Relaxed crystal structures

Sc2WN4 (I4/mmm), relaxed in r2SCAN:
{"group": "I4/mmm", "cell": {"a": 3.087, "c": 32.826}, "sites": [["Sc", "4e", 0, 0, 0.1458], ["Sc", "4e", 0, 0, 0.2847], ["W", "4e", 0, 0, 0.4258], ["N", "4e", 0, 0, 0.0802], ["N", "4e", 0, 0, 0.2154], ["N", "4e", 0, 0, 0.3556], ["N", "4e", 0, 0, 0.4817]]}

Sc2WN4 (Pbam), relaxed in r2SCAN:
{"group": "Pbam", "cell": {"a": 5.417, "b": 9.293, "c": 3.076}, "sites": [["W", "2a", 0, 0, 0], ["Sc", "4h", 0.0827, 0.3189, 0.5], ["N", "4h", 0.2383, 0.0446, 0.5], ["N", "4g", 0.3717, 0.2997, 0]]}

Sc2WN4 (P2/c), relaxed in r2SCAN:
{"group": "P2/c", "cell": {"a": 5.272, "b": 6.332, "c": 5.401, "beta": 109.96}, "sites": [["W", "2e", 0, 0.1617, 0.25], ["Sc", "2f", 0.5, 0.38, 0.25], ["Sc", "2f", 0.5, 0.8754, 0.25], ["N", "4g", 0.2369, 0.1124, 0.0228], ["N", "4g", 0.2529, 0.6527, 0.9765]]}

Sc2WN4 (Fmm2), relaxed in r2SCAN:
{"group": "Fmm2", "cell": {"a": 9.014, "b": 6.19, "c": 6.199}, "sites": [["W", "4a", 0, 0, 0.035], ["Sc", "8b", 0.25, 0.25, 0.2322], ["N", "8c", 0, 0.2328, 0.2185], ["N", "8d", 0.2168, 0, -0.0248]]}

Sc2WN4 (Cm), relaxed in r2SCAN:
{"group": "Cm", "cell": {"a": 5.839, "b": 10.098, "c": 3.721, "beta": 120.3}, "sites": [["Sc", "4b", 0, 0.1623, 0], ["W", "2a", 0.383, 0, 0.7531], ["N", "2a", 0.2718, 0, 0.1851], ["N", "2a", 0.7411, 0, 0.0022], ["N", "4b", 0.2214, 0.1826, 0.6667]]}

Sc2WN4 (Fddd), relaxed in r2SCAN:
{"group": "Fddd", "origin": 2, "cell": {"a": 6.264, "b": 11.553, "c": 10.01}, "sites": [["W", "8a", 0.125, 0.125, 0.125], ["Sc", "16g", 0.125, 0.125, 0.4293], ["N", "32h", 0.9634, 0.0433, 0.2483]]}

Sc2WN4 (P21/c), relaxed in r2SCAN:
{"group": "P2_1/c", "cell": {"a": 6.213, "b": 10.854, "c": 9.251, "beta": 89.83}, "sites": [["Sc", "4e", 0.1043, 0.6524, 0.765], ["Sc", "4e", 0.6245, 0.6508, 0.7508], ["W", "4e", 0.1667, 0.1137, 0.4209], ["Sc", "4e", 0.6501, 0.1071, 0.4185], ["W", "4e", 0.1627, 0.6186, 0.4423], ["Sc", "4e", 0.6459, 0.6054, 0.4118], ["N", "4e", 0.1226, 0.1878, 0.2227], ["N", "4e", 0.6479, 0.1826, 0.2022], ["N", "4e", 0.131, 0.4611, 0.121], ["N", "4e", 0.6417, 0.4786, 0.1399], ["N", "4e", 0.0918, 0.7817, 0.5175], ["N", "4e", 0.6272, 0.781, 0.5228], ["N", "4e", 0.122, 0.4373, 0.4102], ["N", "4e", 0.6314, 0.4091, 0.4163]]}

Sc2WN4 (P-3m1), relaxed in r2SCAN:
{"group": "P-3m1", "cell": {"a": 6.352, "c": 5.301}, "sites": [["Sc", "3e", 0.5, 0, 0], ["Sc", "1b", 0, 0, 0.5], ["W", "2d", "1/3", "2/3", 0.4375], ["N", "2d", "1/3", "2/3", 0.7923], ["N", "6i", 0.1836, 0.8164, 0.2735]]}

Sc2WN4 (Imma), relaxed in r2SCAN:
{"group": "Imma", "cell": {"a": 6.152, "b": 12.625, "c": 8.935}, "sites": [["Sc", "4a", 0, 0, 0], ["Sc", "4e", 0, 0.25, 0.9784], ["Sc", "8g", 0.25, 0.1287, 0.25], ["W", "8h", 0, 0.1187, 0.6202], ["N", "4e", 0, 0.25, 0.2176], ["N", "4e", 0, 0.25, 0.7268], ["N", "8h", 0, 0.9983, 0.2516], ["N", "16j", 0.2526, 0.1221, 0.9988]]}

Sc2WN4 (Pmma), relaxed in r2SCAN:
{"group": "Pmma", "cell": {"a": 6.081, "b": 3.209, "c": 9.109}, "sites": [["Sc", "2a", 0, 0, 0], ["Sc", "2f", 0.25, 0.5, 0.7398], ["W", "2e", 0.25, 0, 0.3667], ["N", "2f", 0.25, 0.5, 0.9676], ["N", "2f", 0.25, 0.5, 0.4795], ["N", "4i", 0.5038, 0, 0.7481]]}

Sc2WN4 (R-3), relaxed in r2SCAN:
{"group": "R-3", "cell": {"a": 14.231, "c": 10.513}, "sites": [["W", "18f", 0.1828, 0.9562, 0.7483], ["Sc", "18f", 0.2039, 0.9518, 0.4282], ["Sc", "18f", 0.1465, 0.9478, 0.0931], ["N", "18f", 0.2377, 0.1023, 0.7255], ["N", "18f", 0.3098, 0.959, 0.7868], ["N", "18f", 0.1043, 0.94, 0.8975], ["N", "18f", 0.1173, 0.8773, 0.5981]]}

Sc2WN4 (P-6m2), relaxed in r2SCAN:
{"group": "P-6m2", "cell": {"a": 3.084, "c": 9.088}, "sites": [["W", "1a", 0, 0, 0], ["N", "2h", "1/3", "2/3", 0.138], ["Sc", "2i", "2/3", "1/3", 0.3055], ["N", "2g", 0, 0, 0.4218]]}

Sc2WN4 (P21/m), relaxed in r2SCAN:
{"group": "P2_1/m", "cell": {"a": 5.94, "b": 6.403, "c": 5.343, "beta": 81.38}, "sites": [["Sc", "2a", 0, 0, 0], ["Sc", "2e", 0.4865, 0.25, 0.8932], ["W", "2e", 0.1801, 0.25, 0.3868], ["N", "2e", 0.1786, 0.25, 0.7455], ["N", "2e", 0.9071, 0.25, 0.2715], ["N", "4f", 0.3131, 0.0283, 0.193]]}

Sc2WN4 (Pnma), relaxed in r2SCAN+rVV10:
{"group": "Pnma", "cell": {"a": 10.776, "b": 6.407, "c": 5.249}, "sites": [["Sc", "4a", 0, 0, 0], ["Sc", "4c", 0.2744, 0.25, 0.9864], ["W", "4c", 0.0963, 0.25, 0.4328], ["N", "4c", 0.0916, 0.25, 0.7909], ["N", "4c", 0.4427, 0.25, 0.2274], ["N", "8d", 0.1667, 0.025, 0.2645]]}

Sc2WN4 (Imma), relaxed in r2SCAN+rVV10:
{"group": "Imma", "cell": {"a": 6.139, "b": 12.603, "c": 8.912}, "sites": [["Sc", "4a", 0, 0, 0], ["Sc", "4e", 0, 0.25, 0.9784], ["Sc", "8g", 0.25, 0.1288, 0.25], ["W", "8h", 0, 0.1187, 0.6204], ["N", "4e", 0, 0.25, 0.2182], ["N", "4e", 0, 0.25, 0.7274], ["N", "8h", 0, 0.9985, 0.2514], ["N", "16j", 0.2523, 0.1222, 0.9989]]}

Sc2WN4 (Cmcm), relaxed in r2SCAN:
{"group": "Cmcm", "cell": {"a": 6.221, "b": 6.209, "c": 8.973}, "sites": [["Sc", "8e", 0.2437, 0, 0], ["W", "4c", 0, 0.3104, 0.25], ["N", "8f", 0, 0.2467, 0.0333], ["N", "8g", 0.2312, 0.4936, 0.25]]}
